Relaxed crystal structures

Cs2NaHoI6 (I4/m), relaxed in r2SCAN+rVV10:
{"group": "I4/m", "cell": {"a": 8.404, "c": 12.395}, "sites": [["Cs", "4d", 0, 0.5, 0.25], ["Na", "2a", 0, 0, 0], ["Ho", "2b", 0, 0, 0.5], ["I", "4e", 0, 0, 0.2569], ["I", "8h", 0.2025, 0.3054, 0]]}

Cs2SnGeI6 (I4/m), relaxed in r2SCAN+rVV10:
{"group": "I4/m", "cell": {"a": 8.459, "c": 12.154}, "sites": [["Cs", "4d", 0, 0.5, 0.25], ["Sn", "2a", 0, 0, 0], ["Ge", "2b", 0, 0, 0.5], ["I", "4e", 0, 0, 0.2557], ["I", "8h", 0.2194, 0.2924, 0]]}

Cs2NaBiI6 (I4/m), relaxed in r2SCAN+rVV10:
{"group": "I4/m", "cell": {"a": 8.442, "c": 12.61}, "sites": [["Cs", "4d", 0, 0.5, 0.25], ["Na", "2a", 0, 0, 0], ["Bi", "2b", 0, 0, 0.5], ["I", "4e", 0, 0, 0.2553], ["I", "8h", 0.1908, 0.3104, 0]]}

Cs2CuAuI6 (I4/mmm), relaxed in r2SCAN+rVV10:
{"group": "I4/mmm", "cell": {"a": 8.141, "c": 11.85}, "sites": [["Cs", "4d", 0, 0.5, 0.25], ["Cu", "2a", 0, 0, 0], ["Au", "2b", 0, 0, 0.5], ["I", "4e", 0, 0, 0.2087], ["I", "8h", 0.2668, 0.2668, 0]]}

Cs2AuInI6 (I4/mmm), relaxed in r2SCAN+rVV10:
{"group": "I4/mmm", "cell": {"a": 8.525, "c": 11.584}, "sites": [["Cs", "4d", 0, 0.5, 0.25], ["Au", "2a", 0, 0, 0], ["In", "2b", 0, 0, 0.5], ["I", "4e", 0, 0, 0.2294], ["I", "8h", 0.2619, 0.2619, 0]]}

Cs2SnSiI6 (I4/m), relaxed in r2SCAN+rVV10:
{"group": "I4/m", "cell": {"a": 8.436, "c": 11.946}, "sites": [["Cs", "4d", 0, 0.5, 0.25], ["Sn", "2a", 0, 0, 0], ["Si", "2b", 0, 0, 0.5], ["I", "4e", 0, 0, 0.2581], ["I", "8h", 0.2485, 0.2679, 0]]}

Cs2SnGeI6 (Fm-3m), relaxed in r2SCAN+rVV10:
{"group": "Fm-3m", "cell": {"a": 12.044}, "sites": [["Cs", "8c", 0.25, 0.25, 0.25], ["Ge", "4a", 0, 0, 0], ["Sn", "4b", 0.5, 0.5, 0.5], ["I", "24e", 0.2444, 0, 0]]}

Cs2InSbI6 (Fm-3m), relaxed in r2SCAN+rVV10:
{"group": "Fm-3m", "cell": {"a": 12.28}, "sites": [["Cs", "8c", 0.25, 0.25, 0.25], ["Sb", "4a", 0, 0, 0], ["In", "4b", 0.5, 0.5, 0.5], ["I", "24e", 0.2458, 0, 0]]}

Cs2BiInI6 (Fm-3m), relaxed in r2SCAN+rVV10:
{"group": "Fm-3m", "cell": {"a": 12.433}, "sites": [["Cs", "8c", 0.25, 0.25, 0.25], ["Bi", "4a", 0, 0, 0], ["In", "4b", 0.5, 0.5, 0.5], ["I", "24e", 0.2467, 0, 0]]}
